Relaxed structures from a DFT study of these cases:
- rutile TiO2 with 1 Zn for Ti and 1 O vacancy in 16 formula units; lowest arrangement found, stress-free
- anatase TiO2 with 1 Zn for Ti and 1 O vacancy in 16 formula units; lowest arrangement found, stress-free
- α-PbO2-type TiO2 with 1 Zn for Ti and 1 O vacancy in 16 formula units; lowest arrangement found, stress-free
- brookite TiO2 with 1 Zn for Ti and 1 O vacancy in 16 formula units; lowest arrangement found, stress-free

They can include metastable forms, forms that only their symmetry keeps from distorting, and reference structures, such as a clean host or a free molecule. Many lattices were held, and may come from another functional. Learned potentials proposed many of the starting structures, and made any amorphous part.

A crystal, started in the rutile structure (Ti15ZnO31), relaxed in PBEsol with the lattice free:
{"group": "Cm", "cell": {"a": 11.795, "b": 12.91, "c": 8.82, "beta": 131.86}, "sites": [["O", "2a", 0.0946, 0, 0.6989], ["O", "2a", 0.0957, 0.5, 0.6835], ["O", "2a", 0.1565, 0, 0.3079], ["O", "2a", 0.1625, 0.5, 0.314], ["O", "2a", 0.3459, 0.5, 0.7067], ["O", "2a", 0.3805, 0, 0.7195], ["O", "2a", 0.3985, 0, 0.2992], ["O", "4b", 0.1, 0.2504, 0.196], ["O", "4b", 0.1254, 0.1538, 0.4979], ["O", "4b", 0.126, 0.0975, 0.0016], ["O", "4b", 0.126, 0.3487, 0.498], ["O", "4b", 0.143, 0.403, 0.0177], ["O", "4b", 0.1547, 0.2503, 0.8051], ["O", "4b", 0.3505, 0.247, 0.1954], ["O", "4b", 0.3761, 0.1529, 0.4993], ["O", "4b", 0.378, 0.3518, 0.4964], ["O", "4b", 0.3789, 0.4033, 0.012], ["O", "4b", 0.379, 0.0966, 0.0008], ["O", "4b", 0.4055, 0.2496, 0.8059], ["Ti", "2a", 0.0079, 0.5, 0.0058], ["Ti", "2a", 0.0124, 0, 0.0281], ["Ti", "2a", 0.106, 0.5, 0.4685], ["Ti", "2a", 0.2296, 0.5, 0.9536], ["Ti", "2a", 0.2429, 0, 0.9859], ["Ti", "2a", 0.3674, 0, 0.4951], ["Ti", "2a", 0.3816, 0.5, 0.5443], ["Ti", "4b", 0.1214, 0.2499, 0.0015], ["Ti", "4b", 0.2443, 0.2474, 0.4959], ["Ti", "4b", 0.3683, 0.2487, 0.996], ["Ti", "4b", 0.4965, 0.253, 0.4947], ["Zn", "2a", 0.1569, 0, 0.5443]]}

A crystal, started in the rutile structure (Ti15ZnO31), relaxed in r2SCAN+rVV10 with the lattice free:
{"group": "Cm", "cell": {"a": 11.836, "b": 12.896, "c": 8.821, "beta": 132.08}, "sites": [["O", "2a", 0.0936, 0, 0.6982], ["O", "2a", 0.0955, 0.5, 0.6846], ["O", "2a", 0.1563, 0, 0.3077], ["O", "2a", 0.1604, 0.5, 0.3129], ["O", "2a", 0.3458, 0.5, 0.7064], ["O", "2a", 0.3786, 0, 0.7184], ["O", "2a", 0.3982, 0, 0.2989], ["O", "4b", 0.099, 0.2505, 0.1952], ["O", "4b", 0.1246, 0.154, 0.4973], ["O", "4b", 0.1253, 0.0975, 0.0012], ["O", "4b", 0.1256, 0.3487, 0.4986], ["O", "4b", 0.1429, 0.4031, 0.0185], ["O", "4b", 0.1542, 0.2505, 0.8053], ["O", "4b", 0.3497, 0.2464, 0.1951], ["O", "4b", 0.3753, 0.1529, 0.4992], ["O", "4b", 0.3767, 0.3518, 0.4952], ["O", "4b", 0.3779, 0.0967, 0.9997], ["O", "4b", 0.3789, 0.4032, 0.0129], ["O", "4b", 0.4049, 0.2497, 0.8056], ["Ti", "2a", 0.0077, 0.5, 0.0045], ["Ti", "2a", 0.0123, 0, 0.0275], ["Ti", "2a", 0.1064, 0.5, 0.4694], ["Ti", "2a", 0.2304, 0.5, 0.9552], ["Ti", "2a", 0.2437, 0, 0.9865], ["Ti", "2a", 0.3673, 0, 0.4949], ["Ti", "2a", 0.3812, 0.5, 0.5433], ["Ti", "4b", 0.1252, 0.2495, 0.0023], ["Ti", "4b", 0.2459, 0.2474, 0.4972], ["Ti", "4b", 0.3723, 0.2486, 0.9973], ["Ti", "4b", 0.4986, 0.253, 0.4966], ["Zn", "2a", 0.1543, 0, 0.5414]]}

A crystal, started in the rutile structure (Ti15ZnO31), relaxed in LDA with the lattice free:
{"group": "Cm", "cell": {"a": 11.706, "b": 12.799, "c": 8.742, "beta": 131.97}, "sites": [["O", "2a", 0.0942, 0, 0.6975], ["O", "2a", 0.095, 0.5, 0.6835], ["O", "2a", 0.1548, 0, 0.3072], ["O", "2a", 0.162, 0.5, 0.3136], ["O", "2a", 0.3444, 0.5, 0.7068], ["O", "2a", 0.3796, 0, 0.7197], ["O", "2a", 0.3968, 0, 0.2978], ["O", "4b", 0.0989, 0.2504, 0.1954], ["O", "4b", 0.1248, 0.1533, 0.4976], ["O", "4b", 0.1248, 0.0976, 0.0005], ["O", "4b", 0.1251, 0.3488, 0.4978], ["O", "4b", 0.1431, 0.4028, 0.0188], ["O", "4b", 0.1538, 0.2504, 0.8045], ["O", "4b", 0.3497, 0.2467, 0.1952], ["O", "4b", 0.3753, 0.1527, 0.4988], ["O", "4b", 0.3765, 0.3517, 0.4961], ["O", "4b", 0.3783, 0.4029, 0.012], ["O", "4b", 0.3785, 0.0968, 0.0009], ["O", "4b", 0.4046, 0.2496, 0.805], ["Ti", "2a", 0.0078, 0.5, 0.0061], ["Ti", "2a", 0.0117, 0, 0.0261], ["Ti", "2a", 0.1059, 0.5, 0.4693], ["Ti", "2a", 0.23, 0.5, 0.955], ["Ti", "2a", 0.2435, 0, 0.9863], ["Ti", "2a", 0.3664, 0, 0.4941], ["Ti", "2a", 0.3813, 0.5, 0.5441], ["Ti", "4b", 0.1257, 0.2499, 0.0019], ["Ti", "4b", 0.2467, 0.2475, 0.4974], ["Ti", "4b", 0.3733, 0.249, 0.9979], ["Ti", "4b", 0.4994, 0.2532, 0.4973], ["Zn", "2a", 0.1558, 0, 0.5424]]}

A crystal, started in the columbite structure (31 O, 15 Ti and 1 Zn atoms), relaxed in PBEsol with the lattice free:
47
Lattice="4.5583 5.5194 0.0121 4.5206 -5.4882 0.0249 -0.0399 0.0115 -9.8101" pbc="T T T"
O 3.265 -3.409 -9.374
O 3.448 -0.613 -9.417
O 3.243 2.162 -9.37
O 7.986 -0.639 -9.336
Ti 6.596 -1.769 -8.793
Ti 4.486 1.006 -8.56
Ti 4.5 -4.514 -8.502
Ti 2.221 -1.749 -8.543
O 1.021 -0.622 -7.805
O 5.547 -0.626 -7.764
O 5.803 -3.322 -7.699
O 5.707 2.156 -7.713
O 3.291 -2.071 -6.948
O 3.495 0.716 -6.938
O 8.005 0.696 -6.935
Ti 4.521 -0.935 -6.12
Ti 6.787 1.849 -6.108
Ti 2.163 1.726 -6.014
Zn 4.657 4.711 -6.034
O 5.88 -2.055 -5.385
O 5.58 0.646 -5.302
O 1.087 0.672 -5.152
O 5.814 3.352 -5.232
O 3.306 -3.408 -4.481
O 3.509 -0.653 -4.52
O 3.338 2.137 -4.539
O 8.007 -0.59 -4.377
Ti 2.206 -1.799 -3.72
Ti 6.854 -1.75 -3.657
Ti 4.601 0.987 -3.71
Ti 4.43 -4.54 -3.554
O 5.55 -0.636 -2.856
O 5.749 -3.4 -2.804
O 1.016 -0.673 -2.802
O 5.776 2.092 -2.809
O 3.489 0.659 -2.081
O 3.285 -2.103 -2.035
O 8.027 0.667 -1.953
O 3.31 3.402 -2.028
Ti 4.399 -0.878 -1.304
Ti 2.225 1.766 -1.271
Ti 4.54 4.535 -1.179
Ti 6.782 1.833 -1.132
O 5.696 -2.081 -0.454
O 1.036 0.658 -0.385
O 5.566 0.676 -0.371
O 5.785 3.414 -0.361

A crystal, started in the columbite structure (31 O, 15 Ti and 1 Zn atoms), loosely relaxed in r2SCAN+rVV10 with the lattice free:
47
Lattice="4.5516 5.516 0.011 4.5214 -5.4909 0.0243 -0.0381 0.012 -9.8195" pbc="T T T"
O 3.27 -3.406 -9.384
O 3.447 -0.609 -9.426
O 3.246 2.165 -9.382
O 7.983 -0.641 -9.346
Ti 6.592 -1.771 -8.795
Ti 2.219 -1.745 -8.551
Ti 4.482 1.007 -8.572
Ti 4.493 -4.524 -8.511
O 1.028 -0.615 -7.805
O 5.552 -0.622 -7.766
O 5.8 -3.323 -7.707
O 5.696 2.162 -7.717
O 3.295 -2.075 -6.956
O 3.491 0.711 -6.948
O 7.996 0.684 -6.943
Ti 4.522 -0.938 -6.127
Ti 6.782 1.844 -6.115
Ti 2.159 1.717 -6.025
Zn 4.637 4.688 -6.046
O 5.875 -2.063 -5.388
O 5.582 0.64 -5.302
O 1.083 0.66 -5.167
O 5.807 3.344 -5.233
O 3.316 -3.401 -4.49
O 3.507 -0.648 -4.526
O 3.337 2.14 -4.549
O 7.998 -0.592 -4.385
Ti 2.208 -1.797 -3.724
Ti 6.849 -1.753 -3.66
Ti 4.594 0.988 -3.714
Ti 4.432 -4.544 -3.567
O 5.551 -0.635 -2.855
O 5.747 -3.401 -2.81
O 1.022 -0.668 -2.803
O 5.769 2.094 -2.811
O 3.485 0.653 -2.083
O 3.29 -2.107 -2.038
O 8.019 0.659 -1.962
O 3.308 3.397 -2.032
Ti 4.403 -0.884 -1.303
Ti 2.223 1.763 -1.274
Ti 4.539 4.531 -1.184
Ti 6.783 1.825 -1.137
O 5.693 -2.089 -0.447
O 1.037 0.654 -0.385
O 5.568 0.668 -0.369
O 5.777 3.407 -0.361

A crystal, started in the columbite structure (31 O, 15 Ti and 1 Zn atoms), loosely relaxed in LDA with the lattice free:
47
Lattice="4.5163 5.4592 0.0117 4.4888 -5.4365 0.0215 -0.0358 0.0088 -9.7368" pbc="T T T"
O 3.246 -3.376 -9.305
O 3.424 -0.609 -9.347
O 7.928 -0.635 -9.263
O 3.216 2.137 -9.305
Ti 6.549 -1.762 -8.726
Ti 2.206 -1.744 -8.477
Ti 4.454 0.982 -8.504
Ti 4.469 -4.483 -8.441
O 1.016 -0.619 -7.739
O 5.502 -0.623 -7.709
O 5.667 2.125 -7.662
O 5.768 -3.291 -7.646
O 3.27 -2.062 -6.895
O 3.47 0.701 -6.888
O 7.94 0.666 -6.881
Ti 4.49 -0.924 -6.074
Ti 6.738 1.827 -6.065
Ti 2.149 1.706 -5.974
Zn 4.612 4.657 -5.988
O 5.832 -2.042 -5.346
O 5.536 0.628 -5.266
O 5.755 3.311 -5.199
O 1.079 0.657 -5.113
O 3.28 -3.371 -4.45
O 3.481 -0.644 -4.484
O 3.31 2.116 -4.507
O 7.946 -0.59 -4.351
Ti 2.188 -1.789 -3.693
Ti 4.559 0.967 -3.687
Ti 6.796 -1.746 -3.632
Ti 4.402 -4.504 -3.534
O 5.708 -3.364 -2.793
O 1.01 -0.662 -2.779
O 5.507 -0.632 -2.837
O 5.728 2.07 -2.79
O 3.461 0.65 -2.071
O 3.258 -2.087 -2.021
O 3.279 3.363 -2.012
O 7.963 0.65 -1.939
Ti 4.373 -0.866 -1.29
Ti 2.211 1.753 -1.262
Ti 4.503 4.493 -1.169
Ti 6.733 1.817 -1.132
O 5.651 -2.07 -0.455
O 1.025 0.647 -0.379
O 5.52 0.657 -0.375
O 5.734 3.372 -0.357

A crystal, started in the brookite structure (31 O, 15 Ti and 1 Zn atoms), loosely relaxed in PBEsol with the lattice free:
47
Lattice="-0.0098 5.4569 5.1388 -0.0257 5.4566 -5.1384 -9.2001 0.03 -0.0143" pbc="T T T"
Ti -1.201 4.952 -4.412
O -9.153 6.271 -4.261
O -4.546 6.291 -3.51
Ti -5.826 4.968 -3.263
O -2.133 4.854 -2.73
O -2.487 7.575 -2.728
O -6.734 3.342 -2.406
O -7.178 6.085 -2.32
Ti -1.198 3.229 -1.884
Ti -3.43 5.972 -1.84
O -9.128 1.9 -1.682
O -4.733 4.681 -1.631
O -0.08 4.641 -0.96
O -4.47 1.957 -0.941
O -4.525 7.385 -0.925
Ti -5.805 3.223 -0.704
Ti -5.833 8.714 -0.701
Ti -7.828 5.861 -0.606
O -2.494 0.596 -0.181
O -2.1 3.308 -0.198
O -2.494 6.036 -0.185
O -2.153 8.766 -0.19
O -7.032 2.091 0.006
O -7.153 7.566 0.125
O -6.7 4.775 0.237
O -6.766 10.307 0.204
Ti -1.147 4.919 0.604
Ti -3.446 7.716 0.681
Ti -3.394 2.212 0.759
O -9.112 6.3 0.858
O -4.673 3.536 0.955
O -4.721 9.024 0.974
O -4.525 6.286 1.645
O -0.114 8.982 1.627
Zn -7.907 2.249 1.76
O -0.202 3.518 1.76
Ti -8.047 7.689 1.873
Ti -5.737 4.902 1.982
O -2.195 4.943 2.326
O -2.498 7.606 2.38
O -7.105 6.056 2.717
O -6.668 3.387 2.822
Ti -1.386 3.575 3.148
Ti -3.48 6.121 3.308
O -4.671 4.682 3.562
O -0.106 4.58 4.205
Ti -8.014 5.97 4.421

A crystal, started in the brookite structure (31 O, 15 Ti and 1 Zn atoms), relaxed in PBEsol with the lattice free:
47
Lattice="0.0014 5.4638 5.1628 -0.0095 5.4317 -5.1286 -9.1722 0.0068 -0.0097" pbc="T T T"
Ti -1.251 4.979 -4.255
O -9.09 6.209 -4.266
O -4.489 6.277 -3.508
Ti -5.749 4.911 -3.334
O -2.463 7.52 -2.804
O -2.109 4.888 -2.682
O -6.662 3.338 -2.406
O -7.056 6.06 -2.414
Ti -1.298 8.576 -1.975
Ti -1.098 3.226 -1.824
Ti -3.479 6.018 -1.81
O -9.067 1.911 -1.709
O -4.662 4.669 -1.616
O -9.053 7.397 -1.619
O -4.475 1.939 -0.983
O -0.04 4.639 -0.919
O -4.429 7.421 -0.938
Ti -5.767 3.305 -0.715
Ti -7.936 6.019 -0.725
Ti -5.756 8.774 -0.707
O -2.463 0.605 -0.217
O -2.071 3.341 -0.174
O -2.413 6.104 -0.184
O -1.898 8.91 -0.23
O -6.636 4.922 0.15
O -7.02 7.597 0.161
O -6.646 10.248 0.213
O -6.995 2.289 0.255
Ti -3.447 2.229 0.605
Ti -1.127 4.964 0.684
Ti -3.357 7.658 0.743
O -4.633 3.568 0.917
O -9.053 6.303 0.916
O -4.584 9.029 0.953
O -4.407 6.308 1.601
O -0.065 9.038 1.634
O -0.064 3.577 1.684
Ti -7.964 7.689 1.838
Ti -7.965 2.206 1.862
Ti -5.779 5 1.875
O -2.004 4.88 2.441
O -2.422 7.619 2.385
O -7.005 6.099 2.638
O -6.662 3.368 2.755
Ti -3.334 6.003 3.269
O -4.636 4.693 3.487
Zn -7.767 6.177 4.47

A crystal, started in the brookite structure (31 O, 15 Ti and 1 Zn atoms), loosely relaxed in r2SCAN+rVV10 with the lattice free:
47
Lattice="0.0005 5.463 5.1651 -0.0093 5.4324 -5.1326 -9.1701 0.0074 -0.0089" pbc="T T T"
Ti -1.248 4.983 -4.259
O -9.092 6.218 -4.268
O -4.492 6.284 -3.506
Ti -5.754 4.915 -3.337
O -2.459 7.521 -2.803
O -2.11 4.884 -2.687
O -6.665 3.345 -2.407
O -7.05 6.068 -2.416
Ti -1.294 8.578 -1.974
Ti -1.099 3.223 -1.825
Ti -3.477 6.012 -1.811
O -9.069 1.904 -1.71
O -4.657 4.662 -1.623
O -9.052 7.398 -1.623
O -4.477 1.935 -0.977
O -0.038 4.636 -0.919
O -4.431 7.415 -0.936
Ti -5.77 3.302 -0.715
Ti -7.936 6.018 -0.726
Ti -5.757 8.77 -0.709
O -2.457 0.614 -0.216
O -2.073 3.347 -0.171
O -2.411 6.109 -0.185
O -1.903 8.91 -0.23
O -6.64 4.914 0.149
O -6.992 2.272 0.249
O -7.012 7.59 0.163
O -6.653 10.24 0.213
Ti -3.446 2.23 0.612
Ti -1.131 4.965 0.685
Ti -3.354 7.667 0.742
O -4.629 3.575 0.915
O -9.054 6.31 0.911
O -4.578 9.037 0.947
O -4.408 6.314 1.605
O -0.061 9.042 1.637
O -0.057 3.585 1.688
Ti -7.962 7.685 1.841
Ti -7.958 2.211 1.856
Ti -5.774 5.005 1.872
O -2.005 4.88 2.442
O -2.421 7.616 2.387
O -6.999 6.103 2.639
O -6.663 3.372 2.755
Ti -3.337 6.003 3.274
O -4.633 4.688 3.486
Zn -7.778 6.159 4.466

A crystal, started in the brookite structure (31 O, 15 Ti and 1 Zn atoms), loosely relaxed in LDA with the lattice free:
47
Lattice="0.0015 5.4174 5.1241 -0.0071 5.3792 -5.0834 -9.0954 0.0047 -0.0077" pbc="T T T"
Ti -1.236 4.931 -4.212
O -9.008 6.156 -4.216
O -4.45 6.221 -3.477
Ti -5.704 4.858 -3.305
O -2.433 7.446 -2.777
O -2.09 4.841 -2.648
O -6.607 3.306 -2.387
O -6.995 6.001 -2.391
Ti -1.283 8.502 -1.95
Ti -1.086 3.197 -1.804
Ti -3.445 5.965 -1.789
O -8.99 1.879 -1.684
O -4.625 4.624 -1.6
O -8.974 7.333 -1.588
O -4.436 1.919 -0.979
O -0.039 4.594 -0.912
O -4.389 7.357 -0.928
Ti -5.718 3.278 -0.709
Ti -7.871 5.966 -0.711
Ti -5.71 8.698 -0.699
O -2.439 0.598 -0.21
O -2.055 3.311 -0.164
O -2.391 6.05 -0.177
O -1.895 8.82 -0.21
O -6.58 4.873 0.149
O -6.955 7.523 0.167
O -6.602 10.158 0.212
O -6.937 2.261 0.25
Ti -3.416 2.197 0.606
Ti -1.121 4.909 0.686
Ti -3.31 7.606 0.729
O -4.595 3.536 0.916
O -8.977 6.244 0.917
O -4.548 8.953 0.952
O -4.364 6.251 1.586
O -0.066 8.955 1.626
O -0.065 3.546 1.669
Ti -7.896 2.177 1.845
Ti -7.893 7.604 1.83
Ti -5.718 4.951 1.858
O -1.985 4.838 2.431
O -2.401 7.554 2.372
O -6.946 6.042 2.622
O -6.605 3.335 2.728
Ti -3.311 5.964 3.24
O -4.597 4.652 3.465
Zn -7.706 6.123 4.437
